Relaxed surfaces of Cu2MnGeSe4 (Pmn21)

Miller indices refer to the conventional cell with roughly a = 8.0 Å, b = 6.9 Å, c = 6.6 Å. A slab's termination, or an adsorbate's site, needn't be the most stable one. Unless it was free, the lattice is the bulk crystal's, which may come from another functional.

A (210) slab with N added as an adsorbate (Cu24Ge12Mn12NSe48, net moment 3.1 μB), relaxed in r2SCAN with the first 48 atoms held:
97
Lattice="13.0992 0 0 -6.5488 15.8259 0 0 0 22.4652" pbc="T T F"
Se 4.109 3.745 5.698
Se 10.659 3.745 5.698
Ge 0.118 7.886 5.694
Ge 6.667 7.886 5.694
Se -2.448 11.961 5.936
Se 4.101 11.961 5.936
Se -2.281 7.99 5.986
Se 4.268 7.99 5.986
Se -2.55 15.814 6.013
Se 4 15.814 6.013
Cu -0.398 4.153 6.61
Cu 6.152 4.153 6.61
Cu -0.294 11.693 6.709
Cu 6.256 11.693 6.709
Mn 3.525 5.787 6.884
Mn 10.075 5.787 6.884
Se 1.011 9.81 7.043
Se 7.561 9.81 7.043
Se -5.64 13.719 7.037
Se 0.91 13.719 7.037
Mn 6.195 0.022 7.134
Mn 12.744 0.022 7.134
Se 0.968 5.971 7.087
Se 7.517 5.971 7.087
Cu -3.102 9.959 7.074
Cu 3.448 9.959 7.074
Cu 3.364 2.029 7.154
Cu 9.914 2.029 7.154
Ge -3.217 13.827 7.158
Ge 3.333 13.827 7.158
Se 0.911 2.189 7.288
Se 7.461 2.189 7.288
Se -2.286 5.92 9.348
Se 4.264 5.92 9.348
Cu 0.122 5.982 9.325
Cu 6.671 5.982 9.325
Cu -0.009 13.997 9.252
Cu 6.54 13.997 9.252
Se 4.243 2.183 9.422
Se 10.793 2.183 9.422
Mn 0.085 9.927 9.354
Mn 6.635 9.927 9.354
Se -2.465 9.963 9.421
Se 4.084 9.963 9.421
Se -2.412 13.811 9.446
Se 4.137 13.811 9.446
Ge 0.113 2.18 9.552
Ge 6.662 2.18 9.552
Ge -3.154 7.88 10.404
Ge 3.369 7.909 10.408
Se 0.819 0.099 10.526
Se 7.365 0.099 10.528
Se 0.957 7.873 10.516
Se 7.52 7.88 10.538
Se 0.862 12.07 10.489
Se 7.412 12.051 10.55
Mn 3.364 0.128 10.589
Mn 9.91 0.128 10.588
Se 0.987 4.137 10.607
Cu 3.392 4.081 10.633
Se 7.539 4.139 10.605
Cu 9.944 4.08 10.638
Cu 3.25 11.879 10.635
Cu -3.278 11.873 10.752
Se -2.342 7.815 12.664
Se 4.171 7.888 12.684
Cu 0.108 7.985 12.78
Cu 6.63 8.022 12.802
Ge 0.13 12.027 12.787
Se 4.137 11.984 12.846
Ge 6.602 11.998 12.843
Cu 0.141 0.036 12.85
Cu 6.677 0.037 12.854
Se 10.813 0.133 12.907
Se 4.256 0.17 12.911
Se 4.25 4.035 12.866
Se 10.794 3.993 12.872
Mn -3.624 9.977 12.851
Se -2.307 12.084 12.956
Mn 0.264 4.198 13.08
Mn 6.822 4.207 13.075
Cu 9.436 5.832 13.311
Cu 2.91 5.878 13.335
Cu 3.035 14.028 13.302
Cu -3.565 14.078 13.262
Mn 3.22 9.915 13.717
Se 0.99 2.006 13.942
Se 7.531 2.007 13.939
Se 0.81 10.015 13.907
Se 7.283 10.036 13.987
Se -5.738 13.889 14.028
Se 0.845 13.897 14.022
Ge 3.388 2.114 14.237
Ge 9.929 2.078 14.239
Se 0.842 6.256 14.223
Se 7.387 6.272 14.208
N 3.747 9.713 15.121

A (210) slab with N added as an adsorbate (Cu24Ge12Mn12NSe48, net moment 2.9 μB), relaxed in r2SCAN with the first 48 atoms held:
97
Lattice="13.0992 0 0 -6.5488 15.8259 0 0 0 22.4652" pbc="T T F"
Se 4.109 3.745 5.698
Se 10.659 3.745 5.698
Ge 0.118 7.886 5.694
Ge 6.667 7.886 5.694
Se -2.448 11.961 5.936
Se 4.101 11.961 5.936
Se -2.281 7.99 5.986
Se 4.268 7.99 5.986
Se -2.55 15.814 6.013
Se 4 15.814 6.013
Cu -0.398 4.153 6.61
Cu 6.152 4.153 6.61
Cu -0.294 11.693 6.709
Cu 6.256 11.693 6.709
Mn 3.525 5.787 6.884
Mn 10.075 5.787 6.884
Se 1.011 9.81 7.043
Se 7.561 9.81 7.043
Se -5.64 13.719 7.037
Se 0.91 13.719 7.037
Mn 6.195 0.022 7.134
Mn 12.744 0.022 7.134
Se 0.968 5.971 7.087
Se 7.517 5.971 7.087
Cu -3.102 9.959 7.074
Cu 3.448 9.959 7.074
Cu 3.364 2.029 7.154
Cu 9.914 2.029 7.154
Ge -3.217 13.827 7.158
Ge 3.333 13.827 7.158
Se 0.911 2.189 7.288
Se 7.461 2.189 7.288
Se -2.286 5.92 9.348
Se 4.264 5.92 9.348
Cu 0.122 5.982 9.325
Cu 6.671 5.982 9.325
Cu -0.009 13.997 9.252
Cu 6.54 13.997 9.252
Se 4.243 2.183 9.422
Se 10.793 2.183 9.422
Mn 0.085 9.927 9.354
Mn 6.635 9.927 9.354
Se -2.465 9.963 9.421
Se 4.084 9.963 9.421
Se -2.412 13.811 9.446
Se 4.137 13.811 9.446
Ge 0.113 2.18 9.552
Ge 6.662 2.18 9.552
Ge -3.191 7.894 10.446
Ge 3.393 7.881 10.401
Se 0.814 0.108 10.527
Se 7.365 0.101 10.533
Se 7.468 7.835 10.536
Se 0.968 7.884 10.545
Se 7.312 12.135 10.53
Mn 3.361 0.127 10.577
Mn 9.91 0.13 10.591
Se 0.988 4.142 10.605
Cu 3.39 4.081 10.63
Se 7.538 4.136 10.604
Cu 9.945 4.083 10.629
Se 0.84 12.061 10.57
Cu 3.251 11.87 10.733
Cu -3.36 11.78 10.916
N -4.115 10.127 11.61
Se 4.194 7.847 12.662
Se -2.347 7.888 12.729
Cu 0.104 8.071 12.817
Cu 6.653 8.065 12.828
Mn 2.88 9.988 12.824
Ge 6.574 12.059 12.849
Cu 0.145 0.078 12.859
Cu 6.689 0.084 12.863
Se 4.26 0.211 12.896
Se 10.818 0.237 12.905
Se 4.241 4.045 12.863
Se 10.791 4.074 12.866
Ge 0.058 12.069 12.879
Se 4.157 12.126 12.965
Mn 0.265 4.245 13.074
Mn 6.814 4.249 13.074
Mn -3.622 9.996 13.119
Se -2.355 12.155 13.175
Cu 2.878 5.874 13.323
Cu -3.598 14.162 13.285
Cu 2.996 14.165 13.277
Cu 9.461 5.918 13.368
Se 0.98 2.053 13.948
Se 7.537 2.059 13.945
Se 0.722 10.085 14.014
Se 7.231 10.086 14.077
Se -5.761 13.938 14.055
Se 0.836 13.958 14.055
Ge 3.379 2.14 14.236
Se 0.83 6.304 14.224
Se 7.389 6.299 14.238
Ge 9.936 2.162 14.251
